Relaxed structures: R-3m Ba2PCl(10-14) on Pn-3m SiC2N4(100)

2 cells of Ba2PCl(10-14) on 2 of SiC2N4(100), with [1-210] along [011]; the film is strained by +2.4% and +1.1% in the plane and −0.5% along its normal. The learned potential PET-MAD placed the film on the substrate, for up to three pairs of terminations. DFT then relaxed up to 6 Å on each side of the interface, with the rest of the substrate held and the rest of the film rigid, and the same atoms of each slab alone.

The strained slab of R-3m Ba2PCl(10-14) alone (28 Ba, 14 Cl and 14 P atoms), relaxed in r2SCAN+rVV10:
56
Lattice="6.6394 6.6394 0 -6.6394 6.6394 0 0 0 33.6" pbc="T T F"
Cl 2.254 4.227 7.118
Ba -1.196 4.353 7.062
Cl 5.574 7.547 7.118
Ba 2.124 7.673 7.062
Ba -4.18 7.336 7.175
P -0.97 7.447 7.152
Ba -0.861 10.655 7.175
P 2.35 10.766 7.152
Cl -1.026 4.181 10.273
P -4.353 7.509 10.304
Cl 2.294 7.5 10.273
Ba -1.161 7.637 10.255
P -1.033 10.829 10.304
Ba 2.158 10.957 10.255
Ba 2.421 4.054 10.373
Ba 5.74 7.374 10.373
Ba -4.503 7.675 13.472
Ba -1.184 10.994 13.472
Ba -0.923 4.045 13.63
P 2.268 4.198 13.552
Ba 2.397 7.364 13.63
Cl -1.049 7.516 13.553
P 5.588 7.518 13.552
Cl 2.271 10.836 13.553
Ba 2.094 4.397 16.72
Ba 5.414 7.717 16.72
P -1.094 4.24 16.8
Cl -4.411 7.558 16.801
P 2.226 7.56 16.8
Cl -1.091 10.878 16.801
Ba -0.965 7.407 16.878
Ba 2.355 10.726 16.878
Cl 2.186 4.281 20.049
Ba -1.268 4.439 19.968
P -1.136 7.602 20.049
Cl 5.506 7.6 20.049
Ba 2.052 7.759 19.968
P 2.184 10.922 20.049
Ba -4.327 7.449 20.126
Ba -1.007 10.768 20.126
Ba -1.293 7.758 23.219
Ba 2.027 11.078 23.219
Cl -1.148 4.3 23.334
P -4.478 7.619 23.304
Cl 2.171 7.619 23.334
P -1.158 10.939 23.304
Ba 2.298 4.159 23.363
Ba 5.618 7.478 23.363
Ba -4.63 7.774 26.416
Ba -1.31 11.093 26.416
P 2.123 4.336 26.464
Cl -1.096 7.584 26.48
P 5.443 7.655 26.464
Cl 2.224 10.903 26.48
Ba -0.962 4.094 26.556
Ba 2.358 7.414 26.556
